Relaxed structures: Pa-3 PtAs2(100) on P-4m2 InGaAs2(001) [zincblende (100)]

1 cell of PtAs2(100) on 2 of InGaAs2(001), with [001] along [110]; the film is strained by −2.6% and −2.6% in the plane and +1.7% along its normal. The learned potential PET-MAD placed the film on the substrate, for up to three pairs of terminations. DFT then relaxed up to 6 Å on each side of the interface, with the rest of the substrate held and the rest of the film rigid, and the same atoms of each slab alone.

The interface (48 As, 8 Ga, 8 In and 16 Pt atoms), relaxed in r2SCAN+rVV10:
80
Lattice="4.1287 4.1287 0 -4.1287 4.1287 0 0 0 60.48" pbc="T T F"
As -2.066 3.893 7.223
As 2.061 4.356 7.222
Ga -2.064 6.188 7.191
In -0.003 4.122 8.914
In -0.003 8.253 8.91
As -0.003 2.058 10.531
As 0.005 6.189 10.532
Ga -2.064 2.064 11.885
Ga 2.064 2.064 11.885
As -2.064 4.129 13.248
As 2.064 4.129 13.248
In 0 0 14.849
In 0 4.129 14.849
As 0 2.064 16.451
As 0 6.193 16.451
Ga -2.064 2.064 17.814
Ga 2.064 2.064 17.814
As -2.064 4.129 19.177
As 2.064 4.129 19.177
In 0 0 20.778
In 0 4.129 20.778
As 0 2.064 22.38
As 0 6.193 22.38
Ga -2.064 2.064 23.743
Ga 2.064 2.064 23.743
As -2.076 4.111 25.083
As 2.144 4.132 25.121
In 0.019 4.061 26.621
In 0.082 8.126 26.793
As -0.265 2.03 28.278
As -0.523 6.066 28.256
Ga 1.692 5.612 29.22
As 0.829 2.068 30.499
As -0.211 7.231 30.602
Pt 1.83 4.171 31.219
Pt -2.292 4.114 31.261
As -1.15 2.079 31.918
As -0.257 5.22 31.918
As 1.793 3.121 33.544
As -3.314 4.06 33.562
Pt -0.277 2.007 34.273
Pt -0.285 6.122 34.281
As -1.407 4.066 34.993
As 1.788 5.016 34.993
As 0.658 2.001 36.567
As -0.287 7.068 36.568
Pt -2.349 4.058 37.299
Pt 1.778 4.058 37.299
As -1.229 1.987 38.029
As -0.284 5.179 38.028
As 1.777 3.112 39.615
As -3.295 4.052 39.613
Pt -0.288 1.993 40.347
Pt -0.289 6.123 40.345
As -1.408 4.066 41.077
As 1.775 5.003 41.075
As 0.658 2.001 42.662
As -0.287 7.068 42.663
Pt -2.349 4.058 43.394
Pt 1.778 4.058 43.394
As -1.229 1.987 44.124
As -0.284 5.179 44.123
As 1.777 3.112 45.71
As -3.295 4.052 45.708
Pt -0.288 1.993 46.442
Pt -0.289 6.123 46.44
As -1.408 4.066 47.172
As 1.775 5.003 47.17
As 0.664 1.99 48.758
As -0.294 7.078 48.757
Pt 1.767 4.05 49.484
Pt -2.363 4.053 49.484
As -1.244 1.98 50.191
As -0.304 5.171 50.192
As 1.773 3.138 51.878
As -3.279 4.059 51.878
Pt -0.337 2.025 52.411
Pt -0.266 6.077 52.413
As -1.339 4.078 53.294
As 1.793 5.076 53.296

The strained slab of Pa-3 PtAs2(100) alone (32 As and 16 Pt atoms), relaxed in r2SCAN+rVV10:
48
Lattice="4.1287 4.1287 0 -4.1287 4.1287 0 0 0 36" pbc="T T F"
As 0.791 2.073 6.569
As -0.186 7.179 6.57
Pt 1.862 4.049 7.491
Pt -2.339 4.121 7.491
As -1.147 2.024 8.007
As -0.236 5.241 8.008
As 1.751 3.068 9.671
As -3.32 4.009 9.672
Pt -0.303 1.967 10.383
Pt -0.293 6.084 10.383
As -1.412 4.028 11.116
As 1.769 4.977 11.116
As 0.653 1.971 12.698
As -0.293 7.039 12.699
Pt -2.355 4.029 13.43
Pt 1.772 4.029 13.43
As -1.235 1.958 14.16
As -0.29 5.149 14.159
As 1.771 3.083 15.746
As -3.301 4.023 15.744
Pt -0.293 1.964 16.478
Pt -0.295 6.093 16.476
As -1.414 4.037 17.207
As 1.769 4.973 17.205
As 0.653 1.971 18.793
As -0.293 7.039 18.794
Pt -2.355 4.029 19.525
Pt 1.772 4.029 19.525
As -1.235 1.958 20.255
As -0.29 5.149 20.253
As 1.771 3.083 21.84
As -3.301 4.023 21.839
Pt -0.293 1.964 22.572
Pt -0.295 6.093 22.571
As -1.414 4.037 23.302
As 1.769 4.973 23.3
As 0.659 1.961 24.888
As -0.3 7.049 24.887
Pt -2.368 4.024 25.615
Pt 1.761 4.02 25.615
As -1.25 1.951 26.321
As -0.31 5.142 26.322
As 1.768 3.109 28.009
As -3.285 4.029 28.008
Pt -0.343 1.996 28.541
Pt -0.272 6.048 28.543
As -1.345 4.049 29.425
As 1.787 5.047 29.427

The interface (48 As, 8 Ga, 8 In and 16 Pt atoms), relaxed in r2SCAN+rVV10:
80
Lattice="4.1287 4.1287 0 -4.1287 4.1287 0 0 0 60.48" pbc="T T F"
In 0 0.005 7.234
As 0.001 2.473 7.484
As 0.002 5.793 7.486
Ga -2.065 2.064 8.935
Ga 2.063 2.063 8.935
As -2.076 4.127 10.332
As 2.077 4.128 10.331
In 0 0 11.929
In 0 4.129 11.929
As 0 2.064 13.531
As 0 6.193 13.531
Ga -2.064 2.064 14.894
Ga 2.064 2.064 14.894
As -2.064 4.129 16.257
As 2.064 4.129 16.257
In 0 0 17.858
In 0 4.129 17.858
As 0 2.064 19.46
As 0 6.193 19.46
Ga -2.064 2.064 20.823
Ga 2.064 2.064 20.823
As -2.064 4.129 22.186
As 2.064 4.129 22.186
In 0 0 23.787
In 0 4.129 23.787
As 0.05 2.087 25.403
As 0.033 6.167 25.379
Ga -2.037 2.074 26.757
Ga -1.99 6.096 26.779
As -2.637 4.116 28.099
As 2.137 4.096 28.084
In -0.198 3.68 29.09
As 2.956 4.017 30.427
As -2.281 5.049 30.523
Pt -0.196 6.042 31.145
Pt -0.198 1.984 31.171
As -2.291 3.027 31.827
As 0.955 4.024 31.847
As -0.23 0.95 33.482
As -1.2 6.021 33.481
Pt -2.31 3.953 34.202
Pt 1.831 3.968 34.205
As -0.235 2.849 34.919
As 0.698 6.027 34.919
As 2.764 3.96 36.493
As -2.31 4.899 36.494
Pt -0.245 1.889 37.225
Pt -0.243 6.018 37.225
As -2.307 3.01 37.954
As 0.877 3.947 37.955
As -0.246 0.944 39.541
As -1.189 6.012 39.54
Pt -2.312 3.954 40.271
Pt 1.819 3.953 40.273
As -0.248 2.834 41.001
As 0.698 6.026 41.003
As 2.764 3.96 42.588
As -2.31 4.899 42.589
Pt -0.245 1.889 43.32
Pt -0.243 6.018 43.32
As -2.307 3.01 44.049
As 0.877 3.947 44.05
As -0.246 0.944 45.636
As -1.189 6.012 45.635
Pt -2.312 3.954 46.366
Pt 1.819 3.953 46.368
As -0.248 2.834 47.096
As 0.698 6.026 47.098
As 2.77 3.95 48.684
As -2.316 4.909 48.683
Pt -0.256 1.881 49.411
Pt -0.257 6.013 49.41
As -2.327 3.002 50.118
As 0.862 3.94 50.117
As -0.249 0.969 51.804
As -1.173 6.018 51.804
Pt -2.289 3.908 52.339
Pt 1.769 3.985 52.337
As -0.23 2.907 53.222
As 0.767 6.038 53.221
